Relaxed point defects in Sc2O3 (Ia-3)

Each is one defect in a periodic cell, named by the atoms that it adds and removes. Nearby atoms may have rearranged, and its site needn't be the most stable one. Unless it was free, the lattice is the bulk crystal's, which may come from another functional.

Sc in place of one O atom (O47Sc33, charge +1, atomic moments summing to 1.7 μB), loosely relaxed in r2SCAN:
80
Lattice="0 0 -9.8356 0 9.8356 0 9.8356 0 0" pbc="T T T"
Sc 4.912 4.932 -9.831
Sc 7.36 7.023 -9.831
O 3.517 1.293 -8.91
O 6.311 3.627 -8.893
O 1.406 6.228 -8.891
O 8.439 8.53 -8.922
O 8.857 1.349 -8.596
O 0.982 3.563 -8.586
O 6.206 0.927 -8.455
O 5.86 6.304 -8.538
O 3.971 8.45 -8.542
O 3.632 3.986 -8.441
O 8.554 5.832 -8.424
O 1.272 8.932 -8.423
Sc 4.927 2.454 -7.775
Sc 9.83 7.373 -7.78
Sc 2.807 0.01 -7.377
Sc 2.131 4.938 -7.373
Sc 7.031 4.909 -7.384
Sc 7.699 9.806 -7.378
Sc 0 2.446 -7.259
Sc 4.91 7.376 -7.039
O 4.091 1.324 -6.272
O 8.568 3.894 -6.26
O 3.639 5.864 -6.298
O 8.807 8.322 -6.27
O 6.185 8.877 -6.308
O 1.297 1.019 -6.223
O 5.805 3.544 -6.222
O 0.961 6.38 -6.218
O 6.326 6.192 -5.867
O 3.506 8.546 -5.859
O 8.441 1.218 -5.829
O 1.415 3.684 -5.814
Sc 2.746 2.184 -4.994
Sc 9.797 5.114 -4.973
Sc 0.04 9.528 -5.017
Sc 7.213 2.805 -4.949
Sc 4.935 4.969 -4.898
Sc 2.497 7.03 -4.899
Sc 7.332 7.704 -4.905
Sc 4.921 9.791 -4.91
Sc 0.098 2.34 -4.759
O 6.292 1.275 -3.975
O 3.596 3.677 -3.957
O 8.411 6.206 -3.949
O 1.443 8.541 -3.931
O 8.867 3.538 -3.553
O 3.983 6.329 -3.618
O 5.852 8.431 -3.62
O 3.636 0.961 -3.54
O 6.215 3.975 -3.522
O 1.274 5.871 -3.536
O 8.555 8.84 -3.541
Sc 4.931 2.461 -2.777
Sc 0.004 7.371 -2.761
Sc 2.127 0.028 -2.462
Sc 2.8 4.92 -2.459
Sc 7.049 9.826 -2.471
Sc 7.713 4.916 -2.423
Sc 4.913 7.384 -2.09
Sc 9.829 2.484 -1.933
O 8.528 0.927 -1.381
O 1.301 4.024 -1.362
O 6.195 5.857 -1.386
O 3.632 8.911 -1.393
O 5.851 1.382 -1.292
O 3.99 3.536 -1.285
O 8.887 6.323 -1.271
O 0.947 8.439 -1.277
O 1.393 1.294 -0.953
O 8.421 3.657 -0.877
O 3.519 6.218 -0.933
O 6.312 8.544 -0.941
Sc 7.344 2.095 -0.014
Sc 2.491 2.824 -0.017
Sc 0.016 4.957 -0.004
Sc 2.467 7.743 0
Sc 4.917 9.829 -0.005
Sc 9.818 9.799 -0.027

Sc in place of one O atom (O47Sc33, charge +3), relaxed in r2SCAN:
80
Lattice="0 0 -9.8356 0 9.8356 0 9.8356 0 0" pbc="T T T"
Sc 2.408 2.755 -9.813
Sc 4.9 4.883 -9.812
Sc 7.341 6.99 -9.811
Sc 2.427 7.722 -9.809
Sc 9.803 9.795 -9.823
O 1.283 6.24 -8.958
O 3.542 1.241 -8.906
O 6.3 3.557 -8.877
O 8.412 8.513 -8.887
O 6.25 0.813 -8.507
O 8.898 1.364 -8.528
O 0.886 3.544 -8.532
O 5.806 6.257 -8.515
O 3.939 8.413 -8.509
O 8.502 5.819 -8.423
O 1.256 8.903 -8.401
O 3.577 3.882 -8.237
Sc 5.05 2.246 -7.887
Sc 9.759 7.386 -7.731
Sc 1.91 5.048 -7.517
Sc 7.001 4.891 -7.367
Sc 7.72 9.788 -7.362
Sc 2.76 9.816 -7.349
Sc 9.798 2.415 -7.014
Sc 4.892 7.373 -7.011
O 8.516 3.926 -6.286
O 6.156 8.899 -6.294
O 1.239 0.908 -6.175
O 3.923 1.496 -6.213
O 3.624 5.706 -6.19
O 0.905 6.299 -6.214
O 8.852 8.404 -6.191
Sc 3.654 3.614 -6.089
O 5.72 3.568 -6.144
O 1.505 3.596 -5.872
O 6.334 6.232 -5.851
O 8.396 1.252 -5.845
O 3.481 8.517 -5.847
Sc 7.372 2.751 -4.883
Sc 9.792 4.906 -4.896
Sc 2.408 7.007 -4.878
Sc 7.36 7.741 -4.891
Sc 9.744 9.742 -4.896
Sc 4.869 9.806 -4.884
Sc 2.201 1.949 -4.672
Sc 5.195 5.198 -4.576
O 6.245 1.258 -3.971
O 3.571 3.643 -4.031
O 8.395 6.155 -3.968
O 1.344 8.536 -3.951
O 8.933 3.451 -3.637
O 5.8 8.402 -3.618
O 3.538 0.922 -3.481
O 1.257 5.822 -3.515
O 3.922 6.342 -3.536
O 8.501 8.847 -3.492
O 6.244 3.918 -3.441
Sc 4.888 2.408 -2.769
Sc 9.795 7.34 -2.777
Sc 2.759 4.91 -2.387
Sc 7.748 4.875 -2.406
Sc 2.078 9.732 -2.384
Sc 6.989 9.799 -2.447
Sc 9.809 2.405 -2.083
Sc 4.897 7.363 -2.032
O 8.526 0.892 -1.391
O 1.258 3.936 -1.377
O 6.167 5.791 -1.372
O 3.606 8.842 -1.36
O 5.826 1.353 -1.279
O 8.846 6.28 -1.271
O 0.902 8.39 -1.253
O 3.926 3.491 -1.246
O 1.369 1.254 -0.95
O 8.427 3.578 -0.937
O 3.488 6.16 -0.861
O 6.294 8.501 -0.932
Sc 7.399 2.05 -0.032
Sc 9.761 4.882 -0.02
Sc 4.898 9.755 -0.018

Sc in place of one O atom (O47Sc33, charge +5), loosely relaxed in r2SCAN:
80
Lattice="0 0 -9.8356 0 9.8356 0 9.8356 0 0" pbc="T T T"
Sc 2.417 2.794 -9.792
Sc 4.859 4.917 -9.791
Sc 7.299 7.049 -9.77
Sc 2.398 7.752 -9.814
Sc 9.768 9.788 -9.777
O 1.237 6.264 -8.994
O 3.52 1.272 -8.907
O 6.295 3.597 -8.896
O 8.377 8.533 -8.864
O 6.222 0.851 -8.504
O 8.864 1.408 -8.526
O 0.849 3.584 -8.537
O 5.798 6.274 -8.496
O 3.919 8.434 -8.515
O 8.491 5.814 -8.397
O 1.235 8.907 -8.393
O 3.556 3.932 -8.265
Sc 5.01 2.279 -7.906
Sc 9.735 7.426 -7.738
Sc 1.906 5.083 -7.587
Sc 2.736 0.005 -7.365
Sc 6.992 4.93 -7.372
Sc 7.682 9.802 -7.359
Sc 9.777 2.428 -7.008
Sc 4.876 7.404 -7.013
O 6.136 8.92 -6.275
O 1.209 0.919 -6.214
O 3.865 1.573 -6.206
O 5.691 3.573 -6.206
O 3.628 5.755 -6.194
O 0.926 6.358 -6.245
O 8.832 8.416 -6.179
Sc 3.623 3.707 -6.098
O 8.507 3.916 -6.102
O 8.359 1.259 -5.852
O 1.504 3.641 -5.876
O 6.33 6.241 -5.844
O 3.464 8.557 -5.85
Sc 7.137 2.681 -5.062
Sc 0.028 5.075 -5.029
Sc 2.437 7.06 -4.865
Sc 7.346 7.752 -4.891
Sc 4.844 9.792 -4.864
Sc 9.716 9.771 -4.886
Sc 2.223 1.935 -4.735
Sc 5.206 5.223 -4.556
O 6.208 1.246 -3.966
O 3.624 3.674 -4.049
O 8.41 6.095 -3.945
O 1.34 8.558 -3.942
O 0.671 1.458 -3.572
O 5.783 8.406 -3.609
O 3.504 0.952 -3.476
O 6.391 3.894 -3.519
O 1.247 5.816 -3.546
O 3.919 6.36 -3.536
O 8.488 8.831 -3.485
Sc 4.883 2.414 -2.762
Sc 9.796 7.36 -2.764
Sc 2.752 4.924 -2.396
Sc 2.033 9.77 -2.383
Sc 6.98 9.794 -2.429
Sc 7.616 5.044 -2.326
Sc 4.834 7.42 -2.027
Sc 0.027 2.339 -1.906
O 1.245 3.947 -1.377
O 6.097 5.851 -1.367
O 3.551 8.896 -1.367
O 8.508 0.885 -1.348
O 5.814 1.37 -1.283
O 3.924 3.522 -1.252
O 0.878 8.43 -1.257
O 8.798 6.353 -1.236
O 8.399 3.605 -1.119
O 1.355 1.262 -0.857
O 3.451 6.185 -0.867
O 6.254 8.525 -0.921
Sc 7.36 2.08 -0.041
Sc 9.727 4.92 -0.04
Sc 4.87 9.783 -0.013

Sc in place of one O atom (O47Sc33, charge -1, atomic moments summing to 1.7 μB), loosely relaxed in r2SCAN:
80
Lattice="0 0 -9.8356 0 9.8356 0 9.8356 0 0" pbc="T T T"
Sc 7.36 7.024 -9.829
O 3.516 1.3 -8.909
O 6.312 3.63 -8.898
O 1.403 6.233 -8.903
O 8.441 8.532 -8.921
O 8.862 1.352 -8.594
O 0.973 3.576 -8.586
O 6.202 0.927 -8.456
O 5.854 6.302 -8.539
O 3.973 8.449 -8.543
O 3.637 3.993 -8.449
O 8.553 5.841 -8.414
O 1.275 8.933 -8.429
Sc 4.932 2.463 -7.769
Sc 0.002 7.378 -7.765
Sc 2.807 0.012 -7.37
Sc 2.12 4.943 -7.356
Sc 7.04 4.9 -7.377
Sc 7.71 9.811 -7.367
Sc 0.023 2.435 -7.256
Sc 4.914 7.373 -7.035
O 4.105 1.315 -6.269
O 8.581 3.883 -6.278
O 3.644 5.866 -6.302
O 8.81 8.328 -6.258
O 6.183 8.869 -6.315
O 1.308 1.004 -6.226
O 5.815 3.553 -6.224
O 0.966 6.385 -6.218
O 8.452 1.213 -5.851
O 1.439 3.677 -5.851
O 6.33 6.191 -5.873
O 3.509 8.546 -5.863
Sc 2.715 2.179 -4.99
Sc 0.015 9.583 -4.967
Sc 7.257 2.801 -4.913
Sc 4.944 4.963 -4.9
Sc 9.825 5.052 -4.922
Sc 2.487 7.032 -4.901
Sc 7.348 7.698 -4.9
Sc 4.927 9.798 -4.912
Sc 0.126 2.326 -4.761
O 6.295 1.269 -3.972
O 3.615 3.678 -3.987
O 8.382 6.203 -3.944
O 1.447 8.542 -3.937
O 8.825 3.577 -3.561
O 3.985 6.331 -3.622
O 5.845 8.421 -3.623
O 3.65 0.937 -3.536
O 6.186 3.988 -3.497
O 1.281 5.882 -3.52
O 8.529 8.807 -3.513
Sc 4.926 2.453 -2.794
Sc 9.831 7.369 -2.769
Sc 2.102 0.051 -2.482
Sc 2.791 4.884 -2.487
Sc 7.049 9.831 -2.471
Sc 7.711 4.912 -2.437
Sc 4.903 7.384 -2.09
Sc 0.01 2.484 -2.01
O 8.515 0.91 -1.366
O 6.189 5.866 -1.378
O 3.628 8.915 -1.393
O 5.847 1.392 -1.288
O 3.986 3.526 -1.289
O 1.305 4.051 -1.332
O 8.883 6.334 -1.262
O 0.943 8.437 -1.278
O 1.387 1.31 -0.942
O 8.421 3.651 -0.876
O 3.511 6.21 -0.941
O 6.303 8.545 -0.932
Sc 4.913 0 -0.006
Sc 7.359 2.093 -0.022
Sc 2.479 2.837 -0.015
Sc 4.907 4.931 -0.003
Sc 0.007 4.953 -0.011
Sc 2.46 7.745 -0.011
Sc 9.812 9.803 -0.039

Sc in place of one O atom (O47Sc33, charge -3), loosely relaxed in r2SCAN:
80
Lattice="0 0 -9.8356 0 9.8356 0 9.8356 0 0" pbc="T T T"
Sc 2.455 2.85 -9.834
Sc 7.355 7.03 -9.832
O 3.547 1.312 -8.949
O 6.301 3.633 -8.908
O 1.404 6.241 -8.903
O 8.437 8.534 -8.916
O 8.869 1.356 -8.586
O 0.928 3.599 -8.581
O 6.203 0.931 -8.455
O 3.629 4.024 -8.485
O 5.848 6.305 -8.546
O 3.971 8.454 -8.55
O 8.541 5.851 -8.416
O 1.274 8.924 -8.427
Sc 4.907 2.479 -7.77
Sc -0.001 7.379 -7.761
Sc 2.796 0.051 -7.383
Sc 7.045 4.886 -7.375
Sc 7.712 9.821 -7.353
Sc 2.111 4.917 -7.334
Sc 0.047 2.413 -7.241
Sc 4.905 7.374 -7.041
O 4.135 1.282 -6.284
O 8.588 3.882 -6.282
O 3.643 5.86 -6.301
O 8.812 8.325 -6.252
O 6.181 8.853 -6.324
O 1.315 0.998 -6.157
O 5.818 3.556 -6.232
O 0.97 6.389 -6.219
O 6.331 6.186 -5.882
O 3.501 8.535 -5.861
O 8.469 1.204 -5.833
O 1.425 3.686 -5.8
Sc 2.718 2.189 -5.004
Sc 7.269 2.793 -4.909
Sc 4.949 4.952 -4.905
Sc 9.829 5.046 -4.918
Sc 2.486 7.034 -4.901
Sc 7.352 7.689 -4.903
Sc 0.025 9.581 -4.933
Sc 4.924 9.788 -4.923
Sc 0.137 2.323 -4.74
O 6.289 1.253 -3.983
O 3.644 3.672 -4.004
O 8.384 6.201 -3.944
O 1.459 8.542 -3.922
O 8.837 3.582 -3.577
O 3.983 6.322 -3.625
O 5.842 8.409 -3.628
O 3.667 0.92 -3.547
O 6.192 3.983 -3.481
O 1.286 5.895 -3.51
O 8.52 8.776 -3.503
Sc 4.927 2.444 -2.806
Sc 0.001 7.366 -2.767
Sc 7.07 0.007 -2.484
Sc 2.076 0.117 -2.504
Sc 2.768 4.833 -2.515
Sc 7.718 4.903 -2.441
Sc 4.893 7.39 -2.096
Sc 0.031 2.461 -2.034
O 6.182 5.876 -1.39
O 3.616 8.93 -1.401
O 8.506 0.895 -1.335
O 5.856 1.396 -1.293
O 3.983 3.514 -1.296
O 1.298 4.072 -1.306
O 8.879 6.353 -1.261
O 0.945 8.448 -1.278
O 1.382 1.314 -0.908
O 8.413 3.652 -0.881
O 3.506 6.213 -0.95
O 6.304 8.547 -0.94
Sc 4.919 0.001 -0.011
Sc 7.37 2.091 -0.014
Sc 4.901 4.935 -0.023
Sc -0.001 4.962 -0.01
Sc 2.46 7.745 -0.016
Sc 9.815 9.807 -0.032

Sc in place of one O atom (O47Sc33, charge +2, atomic moments summing to 0.9 μB), relaxed in r2SCAN:
80
Lattice="0 0 -9.8356 0 9.8356 0 9.8356 0 0" pbc="T T T"
Sc 2.412 2.759 -9.804
Sc 4.891 4.881 -9.803
Sc 7.335 6.984 -9.814
Sc 2.431 7.717 -9.807
Sc 9.804 9.795 -9.821
O 1.284 6.235 -8.955
O 3.537 1.241 -8.902
O 6.298 3.556 -8.895
O 8.409 8.513 -8.888
O 6.244 0.817 -8.501
O 8.899 1.365 -8.527
O 0.887 3.539 -8.531
O 5.808 6.261 -8.524
O 3.939 8.418 -8.512
O 8.505 5.818 -8.431
O 1.256 8.902 -8.399
O 3.59 3.903 -8.247
Sc 5.041 2.261 -7.87
Sc 9.758 7.381 -7.73
Sc 1.92 5.039 -7.505
Sc 7.01 4.881 -7.369
Sc 7.716 9.787 -7.358
Sc 2.763 9.827 -7.344
Sc 9.811 2.415 -7.008
Sc 4.89 7.367 -7.016
O 8.541 3.924 -6.292
O 6.156 8.901 -6.293
O 1.238 0.903 -6.181
O 3.929 1.503 -6.197
O 5.801 3.509 -6.185
O 3.593 5.79 -6.247
O 0.888 6.297 -6.214
O 8.847 8.401 -6.192
Sc 3.728 3.701 -6.035
O 1.515 3.605 -5.861
O 6.354 6.231 -5.899
O 8.401 1.247 -5.846
O 3.476 8.54 -5.847
Sc 7.368 2.747 -4.888
Sc 9.803 4.896 -4.895
Sc 2.402 7.02 -4.888
Sc 7.34 7.718 -4.89
Sc 9.741 9.744 -4.895
Sc 4.872 9.814 -4.889
Sc 2.237 1.957 -4.693
Sc 5.191 5.2 -4.568
O 6.251 1.25 -3.968
O 3.516 3.614 -3.956
O 8.408 6.152 -3.973
O 1.335 8.54 -3.951
O 8.93 3.453 -3.635
O 5.795 8.415 -3.619
O 3.543 0.901 -3.481
O 1.247 5.824 -3.511
O 3.868 6.37 -3.534
O 8.495 8.84 -3.493
O 6.244 3.87 -3.423
Sc 4.881 2.407 -2.759
Sc 9.79 7.335 -2.781
Sc 6.986 9.796 -2.451
Sc 2.752 4.904 -2.395
Sc 7.728 4.874 -2.425
Sc 2.076 9.732 -2.387
Sc 9.811 2.408 -2.089
Sc 4.895 7.345 -2.052
O 8.527 0.89 -1.391
O 1.253 3.935 -1.371
O 6.163 5.787 -1.363
O 3.605 8.84 -1.358
O 5.826 1.345 -1.275
O 8.842 6.279 -1.276
O 0.9 8.387 -1.251
O 3.924 3.484 -1.226
O 1.37 1.253 -0.946
O 8.422 3.577 -0.939
O 3.487 6.159 -0.859
O 6.292 8.496 -0.935
Sc 7.395 2.05 -0.031
Sc 9.759 4.88 -0.023
Sc 4.897 9.752 -0.015

Sc in place of one O atom (O47Sc33, charge +4, atomic moments summing to 0.5 μB), loosely relaxed in r2SCAN:
80
Lattice="0 0 -9.8356 0 9.8356 0 9.8356 0 0" pbc="T T T"
Sc 2.4 2.788 -9.802
Sc 4.869 4.915 -9.804
Sc 7.307 7.038 -9.789
Sc 2.399 7.755 -9.817
Sc 9.772 9.809 -9.797
O 1.247 6.267 -8.98
O 3.523 1.272 -8.904
O 6.282 3.589 -8.882
O 8.382 8.536 -8.87
O 6.219 0.845 -8.503
O 8.864 1.401 -8.524
O 0.854 3.583 -8.535
O 5.792 6.28 -8.507
O 3.919 8.436 -8.517
O 8.484 5.832 -8.409
O 1.234 8.914 -8.401
O 3.556 3.929 -8.259
Sc 5.016 2.277 -7.89
Sc 9.738 7.418 -7.73
Sc 1.896 5.081 -7.558
Sc 2.736 0.004 -7.366
Sc 6.987 4.925 -7.369
Sc 7.689 9.811 -7.358
Sc 9.782 2.431 -7.014
Sc 4.875 7.404 -7.015
O 6.138 8.924 -6.284
O 1.213 0.913 -6.218
O 3.868 1.566 -6.205
O 5.711 3.578 -6.166
O 8.505 3.936 -6.201
O 3.621 5.751 -6.198
O 0.894 6.32 -6.22
O 8.83 8.423 -6.185
Sc 3.64 3.698 -6.104
O 1.514 3.621 -5.887
O 3.464 8.556 -5.852
O 8.37 1.271 -5.845
O 6.324 6.25 -5.849
Sc 7.253 2.734 -4.959
Sc 9.817 4.989 -4.953
Sc 2.414 7.045 -4.876
Sc 7.344 7.757 -4.892
Sc 4.851 9.804 -4.869
Sc 9.725 9.771 -4.887
Sc 2.221 1.935 -4.732
Sc 5.198 5.228 -4.559
O 3.592 3.67 -4.052
O 6.219 1.265 -3.97
O 8.392 6.126 -3.962
O 1.334 8.535 -3.95
O 5.782 8.417 -3.613
O 3.522 0.945 -3.485
O 0.748 1.349 -3.542
O 6.298 3.921 -3.47
O 1.248 5.831 -3.531
O 3.913 6.365 -3.536
O 8.483 8.843 -3.489
Sc 4.877 2.423 -2.764
Sc 9.787 7.358 -2.77
Sc 2.744 4.924 -2.398
Sc 7.67 4.978 -2.359
Sc 2.026 9.781 -2.393
Sc 6.977 9.812 -2.437
Sc 9.806 2.403 -2.002
Sc 4.85 7.41 -2.027
O 8.502 0.908 -1.364
O 1.239 3.958 -1.372
O 6.124 5.835 -1.375
O 3.558 8.889 -1.37
O 5.808 1.374 -1.281
O 3.914 3.52 -1.251
O 8.809 6.335 -1.25
O 0.876 8.435 -1.262
O 8.391 3.61 -1.018
O 1.33 1.289 -0.885
O 3.457 6.187 -0.869
O 6.261 8.53 -0.927
Sc 7.362 2.078 -0.034
Sc 9.73 4.918 -0.029
Sc 4.867 9.784 -0.021

Sc in place of one O atom (O47Sc33, charge -2, atomic moments summing to 1 μB), relaxed in r2SCAN:
80
Lattice="0 0 -9.8356 0 9.8356 0 9.8356 0 0" pbc="T T T"
Sc 7.356 7.028 -9.831
O 3.516 1.303 -8.914
O 6.31 3.631 -8.907
O 1.401 6.235 -8.901
O 8.434 8.531 -8.918
O 8.862 1.353 -8.587
O 0.967 3.576 -8.576
O 6.201 0.925 -8.458
O 3.637 3.997 -8.453
O 5.85 6.303 -8.544
O 3.971 8.451 -8.546
O 8.546 5.845 -8.415
O 1.274 8.931 -8.422
Sc 4.932 2.462 -7.771
Sc 9.834 7.375 -7.76
Sc 2.804 0.02 -7.369
Sc 2.116 4.942 -7.351
Sc 7.044 4.892 -7.375
Sc 7.713 9.815 -7.358
Sc 0.019 2.434 -7.24
Sc 4.913 7.375 -7.039
O 4.107 1.315 -6.273
O 8.582 3.888 -6.281
O 3.648 5.872 -6.303
O 8.803 8.32 -6.262
O 6.181 8.865 -6.32
O 1.31 1.002 -6.211
O 5.816 3.554 -6.232
O 0.973 6.387 -6.216
O 1.452 3.673 -5.858
O 6.335 6.192 -5.882
O 3.505 8.547 -5.868
O 8.455 1.209 -5.844
Sc 2.709 2.183 -4.971
Sc 0.008 9.58 -4.957
Sc 7.263 2.798 -4.914
Sc 0.013 5.036 -4.898
Sc 4.955 4.964 -4.903
Sc 2.484 7.04 -4.896
Sc 7.354 7.691 -4.901
Sc 4.927 9.799 -4.918
Sc 0.123 2.353 -4.751
O 6.288 1.264 -3.982
O 3.656 3.669 -4.019
O 8.383 6.198 -3.942
O 1.452 8.558 -3.934
O 8.816 3.58 -3.573
O 3.984 6.324 -3.628
O 5.841 8.417 -3.629
O 3.661 0.922 -3.537
O 6.195 3.989 -3.49
O 1.29 5.905 -3.505
O 8.521 8.791 -3.509
Sc 4.93 2.45 -2.804
Sc 0 7.372 -2.768
Sc 7.06 0.003 -2.48
Sc 2.093 0.085 -2.483
Sc 2.767 4.829 -2.521
Sc 7.715 4.909 -2.436
Sc 4.892 7.382 -2.096
Sc 0.039 2.479 -2.032
O 6.187 5.869 -1.382
O 3.625 8.917 -1.391
O 8.505 0.893 -1.344
O 5.85 1.394 -1.292
O 3.987 3.517 -1.295
O 1.306 4.074 -1.301
O 8.88 6.339 -1.259
O 0.938 8.443 -1.276
O 1.377 1.313 -0.912
O 8.42 3.648 -0.881
O 3.508 6.21 -0.942
O 6.299 8.545 -0.936
Sc 4.912 0.001 -0.011
Sc 7.369 2.09 -0.022
Sc 2.47 2.845 -0.014
Sc 0.003 4.947 -0.007
Sc 4.898 4.934 -0.014
Sc 2.456 7.742 -0.017
Sc 9.808 9.806 -0.036

One O vacancy (O95Sc64, charge +2), relaxed in r2SCAN:
159
Lattice="-9.8356 -9.8356 0 -9.8356 0 -9.8356 0 -9.8356 -9.8356" pbc="T T T"
O -11.234 -11.121 -18.734
O -13.816 -13.36 -18.389
O -16.036 -15.689 -18.283
Sc -12.647 -14.749 -17.212
Sc -11.982 -9.837 -17.249
Sc -14.763 -12.292 -16.87
Sc -9.834 -7.378 -16.845
O -15.621 -18.284 -16.087
O -16.042 -13.809 -16.147
O -10.814 -11.283 -16.068
O -13.475 -10.775 -16.148
O -13.83 -16.135 -16.048
O -8.517 -8.873 -15.962
O -18.252 -16.035 -15.706
O -13.362 -13.459 -15.697
O -11.218 -8.592 -15.696
Sc -17.003 -17.465 -14.929
Sc -9.918 -10 -14.892
Sc -12.307 -16.86 -14.758
Sc -19.647 -14.751 -14.764
Sc -9.848 -14.743 -14.753
Sc -17.214 -12.636 -14.757
Sc -14.739 -14.72 -14.747
Sc -12.35 -11.96 -14.735
O -13.413 -18.382 -13.811
O -16.13 -16.003 -13.819
O -11.241 -13.45 -13.804
O -8.458 -11.033 -13.803
O -13.367 -8.549 -13.825
O -10.783 -16.139 -13.469
O -15.695 -13.338 -13.459
O -13.824 -11.223 -13.46
O -10.656 -6.444 -13.476
O -13.47 -15.696 -13.352
O -18.384 -13.814 -13.364
O -8.549 -13.774 -13.358
O -11.12 -10.746 -13.382
O -6.368 -8.831 -13.417
Sc -14.763 -17.19 -12.637
Sc -9.85 -12.298 -12.631
Sc -11.95 -14.753 -12.289
Sc -16.863 -14.72 -12.291
Sc -12.66 -9.826 -12.301
Sc -2.815 -9.835 -12.294
Sc -11.947 -4.897 -12.3
Sc -7.613 -9.972 -12.228
Sc -9.839 -17.206 -11.95
Sc -14.757 -12.284 -11.933
Sc -4.885 -12.329 -11.949
Sc -9.934 -7.266 -11.801
O -11.136 -18.724 -11.231
O -8.549 -15.686 -11.232
O -13.47 -13.81 -11.227
O -16.046 -10.764 -11.222
O -6.162 -10.808 -11.224
O -11.126 -8.882 -11.236
O -8.559 -5.823 -11.212
O -10.777 -13.354 -11.12
O -8.864 -11.263 -11.107
O -18.737 -11.226 -11.114
O -13.818 -8.442 -11.126
O -3.998 -8.442 -11.128
O -5.867 -6.292 -11.13
O -10.774 -3.521 -11.122
O -8.439 -8.533 -11.016
O -11.233 -16.037 -10.773
O -6.295 -13.471 -10.774
O -16.153 -13.448 -10.768
O -13.359 -11.117 -10.775
O -3.515 -11.129 -10.778
O -11.246 -6.183 -10.748
Sc -9.837 -9.859 -9.851
Sc -7.367 -7.018 -9.859
Sc -9.845 -19.657 -9.842
Sc -7.381 -16.863 -9.842
Sc -9.842 -14.761 -9.833
Sc -14.753 -14.741 -9.833
Sc -12.301 -12.644 -9.836
Sc -7.363 -11.98 -9.799
Sc -17.212 -11.928 -9.838
Sc -14.761 -9.836 -9.84
Sc -4.898 -9.838 -9.82
Sc -12.316 -7.753 -9.819
Sc -2.464 -7.713 -9.843
Sc -9.82 -4.877 -9.809
Sc -12.293 -2.808 -9.832
O -8.444 -13.469 -8.894
O -11.216 -11.119 -8.917
O -6.343 -8.553 -8.934
O -16.154 -8.548 -8.889
O -13.346 -6.208 -8.906
O -3.533 -6.202 -8.899
O -8.437 -3.616 -8.887
O -10.753 -8.452 -8.566
O -8.896 -6.319 -8.561
O -8.897 -16.157 -8.54
O -13.818 -13.358 -8.544
O -15.702 -11.22 -8.534
O -5.857 -11.226 -8.546
O -8.55 -10.768 -8.455
O -13.456 -8.902 -8.451
O -0.948 -8.435 -8.536
O -6.219 -5.858 -8.454
O -11.127 -13.813 -8.437
O -3.645 -8.889 -8.446
O -11.121 -3.974 -8.44
O -8.559 -0.907 -8.409
Sc -14.726 -7.359 -7.771
Sc -9.829 -2.474 -7.75
Sc -9.842 -12.295 -7.729
Sc -4.933 -7.365 -7.733
Sc -7.72 -14.74 -7.392
Sc -16.857 -9.853 -7.381
Sc -11.937 -9.838 -7.377
Sc -7.039 -9.828 -7.378
Sc -7.726 -4.923 -7.367
Sc -2.806 -4.924 -7.378
Sc -9.84 -7.372 -7.028
Sc -4.916 -2.47 -7.027
O -13.467 -10.775 -6.305
O -8.557 -8.892 -6.312
O -11.132 -5.85 -6.31
O -1.279 -5.881 -6.303
O -6.21 -3.979 -6.303
O -8.902 -13.364 -6.208
O -10.779 -11.231 -6.213
O -5.868 -8.435 -6.22
O -3.972 -6.325 -6.209
O -8.896 -3.503 -6.203
O -6.323 -11.118 -5.864
O -11.243 -8.545 -5.861
O -8.451 -6.195 -5.856
O -3.521 -3.634 -5.86
O -6.315 -1.285 -5.851
Sc -12.286 -11.955 -4.925
Sc -9.838 -9.833 -4.916
Sc -4.935 -9.829 -4.927
Sc -7.385 -7.721 -4.918
Sc -2.461 -7.054 -4.929
Sc -4.91 -4.924 -4.921
Sc -7.371 -2.806 -4.92
Sc -4.904 -0.03 -4.92
O -8.448 -11.122 -3.974
O -6.303 -6.201 -3.98
O -1.391 -3.667 -3.983
O -8.904 -8.439 -3.632
O -5.854 -3.522 -3.632
O -3.988 -1.397 -3.634
O -11.134 -10.787 -3.526
O -6.211 -8.89 -3.528
O -3.584 -5.869 -3.537
Sc -9.833 -12.29 -2.806
Sc -4.92 -7.375 -2.814
Sc -7.731 -9.828 -2.461
Sc -7.028 -4.916 -2.46
O -3.612 -3.993 -1.405
O -5.856 -6.313 -1.293
O -8.45 -8.543 -0.94
Sc -4.917 -4.923 -0.004
